Relaxed structures: Sc(0001) on YF3(111) (β-YF3 structure)

The metal film is strained to fit the substrate, and the learned potential PET-MAD placed it. DFT then relaxed the substrate's upper half and the film's two nearest planes, with the rest of the film rigid.

The interface (72 F, 52 Sc and 24 Y atoms), relaxed in r2SCAN+rVV10:
148
Lattice="2.4516 7.7232 0 -12.9627 7.7232 0 0 0 29.9122" pbc="T T F"
F -8.694 6.795 5.5
F -0.987 6.795 5.5
F -11.909 9.052 5.818
F -4.202 9.052 5.818
F -0.97 3.662 6.091
F -3.184 5.338 6.112
F -6.226 11.386 6.091
F -8.44 13.062 6.112
Y -10.653 7.451 6.529
Y -2.945 7.451 6.529
F -8.822 8.984 6.56
F -1.115 8.984 6.56
F -5.092 3.462 6.693
F -10.348 11.185 6.693
Y -7.254 7.324 7.004
Y 0.453 7.324 7.004
Y -2.931 3.373 7.166
Y -8.186 11.096 7.166
F -1.231 1.601 7.388
F -5.026 6.955 7.369
F -6.487 9.325 7.388
F -10.282 14.678 7.369
Y 0.62 2.959 7.475
Y -4.636 10.682 7.475
F -6.847 5.274 7.773
F 0.86 5.274 7.773
F -9.194 6.739 8.098
F -1.487 6.739 8.098
F -10.951 8.944 8.188
F -3.244 8.944 8.188
F -1.248 3.982 8.595
F -6.503 11.705 8.595
F -3.597 4.926 8.676
F -8.853 12.649 8.676
F -3.288 2.166 9.217
F -6.89 7.483 9.17
F 0.817 7.483 9.17
F -8.543 9.89 9.217
F -5.745 3.548 9.325
F -11 11.271 9.325
Y -5.464 5.787 9.659
Y -10.72 13.51 9.659
F 0.08 1.859 9.787
F -5.176 9.582 9.787
F -11.321 7.111 9.885
F -3.614 7.111 9.885
Y -1.919 5.577 10.059
Y -7.174 13.301 10.059
Y -10.701 9.282 10.402
Y -2.991 9.3 10.404
F 0.287 5.255 10.646
F -9.016 7.732 10.603
F -1.315 7.747 10.574
F -7.44 5.26 10.685
Y -1.891 1.357 10.792
Y -7.133 9.058 10.816
F -1.625 3.585 11.125
F -6.907 11.289 11.124
F -4.006 4.948 11.225
F -9.28 12.694 11.244
F -5.712 7.321 11.322
F 2.017 7.369 11.296
F -3.733 2.263 11.815
F -9.012 9.91 11.872
F -11.335 10.906 11.858
F -3.62 10.933 11.911
F -9.412 5.805 12.277
F -1.567 5.829 12.267
F -3.413 8.312 12.398
F -11.152 8.278 12.501
F -5.775 9.6 12.626
F -0.555 1.923 12.658
Y -0.186 4.144 12.798
F 0.096 7.883 12.78
Y -5.488 11.833 12.826
F -7.575 7.859 12.882
F 1.629 5.495 13.023
F -6.082 5.446 13.124
Y -4.349 3.927 13.313
Y -9.645 11.638 13.293
Y -5.42 7.562 13.606
Y 2.202 7.612 13.562
F -3.684 6.109 13.663
Y -9.496 7.475 13.838
Y -1.817 7.476 13.806
F -2.164 3.788 13.935
F -7.514 11.291 13.9
F -9.006 13.835 13.975
F -1.675 9.657 14.344
F -11.705 11.092 14.375
F -8.34 5.576 14.47
F -4.093 11.072 14.492
F -0.559 5.554 14.628
F -9.472 9.633 14.552
F -3.807 8.386 14.984
F -11.76 8.274 15.271
Sc -1.937 4.369 16.073
Sc -8.07 10.622 16.062
Sc -9.286 13.717 16.236
Sc -4.636 10.118 16.31
Sc -1.152 9.546 16.417
Sc -11.264 11.52 16.393
Sc -8.601 5.568 16.53
Sc -0.01 6.659 16.578
Sc -0.396 1.109 16.765
Sc -5.228 4.877 16.793
Sc -3.316 7.27 16.819
Sc -10.064 8.386 16.889
Sc -6.704 7.83 16.992
Sc -0.318 3.491 18.844
Sc 1.672 5.88 19.03
Sc -3.19 9.469 19.032
Sc -6.559 10.075 19.024
Sc -9.876 10.567 19.011
Sc -8.047 12.992 19.028
Sc -3.575 4.047 19.063
Sc -7.08 4.668 19.095
Sc 0.15 8.791 19.218
Sc -1.742 6.404 19.252
Sc -5.087 6.995 19.339
Sc -11.867 8.198 19.343
Sc -8.502 7.573 19.363
Sc -0.391 1.523 21.784
Sc -1.819 4.494 21.784
Sc -5.188 5.088 21.784
Sc -8.556 5.682 21.784
Sc 0.121 6.87 21.784
Sc -3.248 7.464 21.784
Sc -6.616 8.058 21.784
Sc -9.985 8.652 21.784
Sc -1.308 9.841 21.784
Sc -4.676 10.435 21.784
Sc -8.045 11.029 21.784
Sc -11.413 11.623 21.784
Sc -9.473 13.999 21.784
Sc -0.22 3.305 24.376
Sc -3.589 3.9 24.376
Sc -6.957 4.494 24.376
Sc 1.72 5.682 24.376
Sc -1.649 6.276 24.376
Sc -5.017 6.87 24.376
Sc -8.386 7.464 24.376
Sc -11.754 8.058 24.376
Sc 0.292 8.652 24.376
Sc -3.077 9.246 24.376
Sc -6.446 9.84 24.376
Sc -9.814 10.435 24.376
Sc -7.874 12.811 24.376

The strained film alone (52 Sc atoms), relaxed in r2SCAN+rVV10:
52
Lattice="2.4516 7.7232 0 -12.9627 7.7232 0 0 0 29.9122" pbc="T T F"
Sc -8.573 5.603 16.302
Sc -9.513 13.9 16.303
Sc -5.185 4.984 16.447
Sc 0.041 6.777 16.434
Sc -1.806 4.386 16.502
Sc -4.724 10.341 16.503
Sc -8.068 10.916 16.47
Sc -11.408 11.505 16.483
Sc -3.301 7.344 16.616
Sc -1.323 9.742 16.605
Sc -0.407 1.343 16.78
Sc -6.659 7.895 16.827
Sc -10.016 8.458 16.85
Sc -7.98 13.001 18.91
Sc -7.071 4.674 18.961
Sc 1.625 5.858 18.965
Sc -0.297 3.455 19.104
Sc -3.675 4.048 19.063
Sc -1.732 6.417 19.108
Sc -3.213 9.416 19.109
Sc -6.563 10.015 19.12
Sc -9.909 10.596 19.114
Sc -5.081 6.983 19.221
Sc 0.15 8.801 19.182
Sc -8.474 7.577 19.289
Sc -11.869 8.18 19.273
Sc -0.391 1.523 21.784
Sc -1.819 4.494 21.784
Sc -5.188 5.088 21.784
Sc -8.556 5.682 21.784
Sc 0.121 6.87 21.784
Sc -3.248 7.464 21.784
Sc -6.616 8.058 21.784
Sc -9.985 8.652 21.784
Sc -1.308 9.841 21.784
Sc -4.676 10.435 21.784
Sc -8.045 11.029 21.784
Sc -11.413 11.623 21.784
Sc -9.473 13.999 21.784
Sc -0.22 3.305 24.376
Sc -3.589 3.9 24.376
Sc -6.957 4.494 24.376
Sc 1.72 5.682 24.376
Sc -1.649 6.276 24.376
Sc -5.017 6.87 24.376
Sc -8.386 7.464 24.376
Sc -11.754 8.058 24.376
Sc 0.292 8.652 24.376
Sc -3.077 9.246 24.376
Sc -6.446 9.84 24.376
Sc -9.814 10.435 24.376
Sc -7.874 12.811 24.376

The substrate's slab alone (72 F and 24 Y atoms), relaxed in r2SCAN+rVV10:
96
Lattice="2.4516 7.7232 0 -12.9627 7.7232 0 0 0 29.9122" pbc="T T F"
F -8.694 6.795 5.5
F -0.987 6.795 5.5
F -11.909 9.052 5.818
F -4.202 9.052 5.818
F -0.97 3.662 6.091
F -3.184 5.338 6.112
F -6.226 11.386 6.091
F -8.44 13.062 6.112
Y -10.653 7.451 6.529
Y -2.945 7.451 6.529
F -8.822 8.984 6.56
F -1.115 8.984 6.56
F -5.092 3.462 6.693
F -10.348 11.185 6.693
Y -7.254 7.324 7.004
Y 0.453 7.324 7.004
Y -2.931 3.373 7.166
Y -8.186 11.096 7.166
F -1.231 1.601 7.388
F -5.026 6.955 7.369
F -6.487 9.325 7.388
F -10.282 14.678 7.369
Y 0.62 2.959 7.475
Y -4.636 10.682 7.475
F -6.847 5.274 7.773
F 0.86 5.274 7.773
F -9.194 6.739 8.098
F -1.487 6.739 8.098
F -10.951 8.944 8.188
F -3.244 8.944 8.188
F -1.248 3.982 8.595
F -6.503 11.705 8.595
F -3.597 4.926 8.676
F -8.853 12.649 8.676
F -3.288 2.166 9.217
F -6.89 7.483 9.17
F 0.817 7.483 9.17
F -8.543 9.89 9.217
F -5.745 3.548 9.325
F -11 11.271 9.325
Y -5.464 5.787 9.659
Y -10.72 13.51 9.659
F 0.08 1.859 9.787
F -5.176 9.582 9.787
F -11.321 7.111 9.885
F -3.614 7.111 9.885
Y -1.919 5.577 10.059
Y -7.174 13.301 10.059
Y -10.697 9.302 10.375
Y -2.99 9.302 10.375
F -7.43 5.317 10.629
F 0.277 5.317 10.629
F -8.992 7.761 10.596
F -1.285 7.761 10.596
Y -1.881 1.395 10.816
Y -7.136 9.118 10.816
F -1.584 3.598 11.156
F -6.84 11.321 11.156
F -4.062 4.945 11.255
F -5.725 7.387 11.298
F 1.982 7.387 11.298
F -9.317 12.669 11.255
F -9.019 9.959 11.784
F -1.312 9.959 11.784
F -11.381 10.891 11.873
F -3.674 10.891 11.873
F -9.351 5.908 12.283
F -1.644 5.908 12.283
F -11.125 8.141 12.361
F -3.418 8.141 12.361
F -0.513 1.879 12.712
F -5.769 9.602 12.712
Y -0.274 4.183 13.036
Y -5.529 11.906 13.036
F -6.135 5.537 13.074
F 1.572 5.537 13.074
F -7.584 7.918 13.117
F 0.124 7.918 13.118
Y -4.436 3.765 13.304
Y -9.691 11.488 13.304
Y -5.356 7.541 13.453
Y 2.351 7.541 13.453
F -2.274 3.677 13.788
F -7.53 11.401 13.788
F -3.791 5.882 13.887
Y -9.668 7.421 13.922
Y -1.961 7.421 13.922
F -9.046 13.605 13.887
F -9.432 9.53 14.356
F -1.725 9.53 14.356
F -11.64 11.208 14.4
F -3.933 11.208 14.4
F -8.424 5.815 14.663
F -0.717 5.815 14.663
F -11.624 8.066 14.96
F -3.917 8.066 14.961

The strained film alone (52 Sc atoms), relaxed in r2SCAN+rVV10:
52
Lattice="2.4516 7.7232 0 -12.9627 7.7232 0 0 0 29.9122" pbc="T T F"
Sc -0.325 0.312 16.72
Sc -1.753 3.283 16.72
Sc -5.122 3.877 16.72
Sc 0.187 5.659 16.72
Sc -3.182 6.253 16.72
Sc -6.55 6.847 16.72
Sc -9.919 7.442 16.72
Sc -1.242 8.63 16.72
Sc -4.61 9.224 16.72
Sc -7.979 9.818 16.72
Sc -11.347 10.412 16.72
Sc -6.039 12.194 16.72
Sc -9.407 12.788 16.72
Sc -0.245 2.325 19.284
Sc -3.613 2.919 19.284
Sc -1.673 5.295 19.284
Sc -5.042 5.889 19.284
Sc -8.41 6.483 19.284
Sc -11.779 7.077 19.284
Sc 0.267 7.671 19.284
Sc -3.102 8.265 19.284
Sc -6.47 8.86 19.284
Sc -9.839 9.454 19.284
Sc -4.53 11.236 19.284
Sc -7.899 11.83 19.283
Sc -11.267 12.424 19.284
Sc -0.316 0.381 21.957
Sc -1.745 3.352 21.957
Sc -5.114 3.946 21.957
Sc 0.195 5.728 21.957
Sc -3.173 6.322 21.957
Sc -6.542 6.916 21.957
Sc -9.911 7.51 21.957
Sc -1.233 8.698 21.957
Sc -4.602 9.293 21.957
Sc -7.971 9.887 21.957
Sc -11.339 10.481 21.957
Sc -6.03 12.263 21.957
Sc -9.399 12.857 21.957
Sc -0.146 2.164 24.549
Sc -3.514 2.758 24.549
Sc -1.574 5.134 24.549
Sc -4.943 5.728 24.549
Sc -8.312 6.322 24.549
Sc 0.366 7.51 24.549
Sc -3.003 8.104 24.549
Sc -6.371 8.699 24.549
Sc -9.74 9.293 24.549
Sc -4.431 11.075 24.549
Sc -7.8 11.669 24.549
Sc -11.169 12.263 24.549
Sc -9.228 14.639 24.549
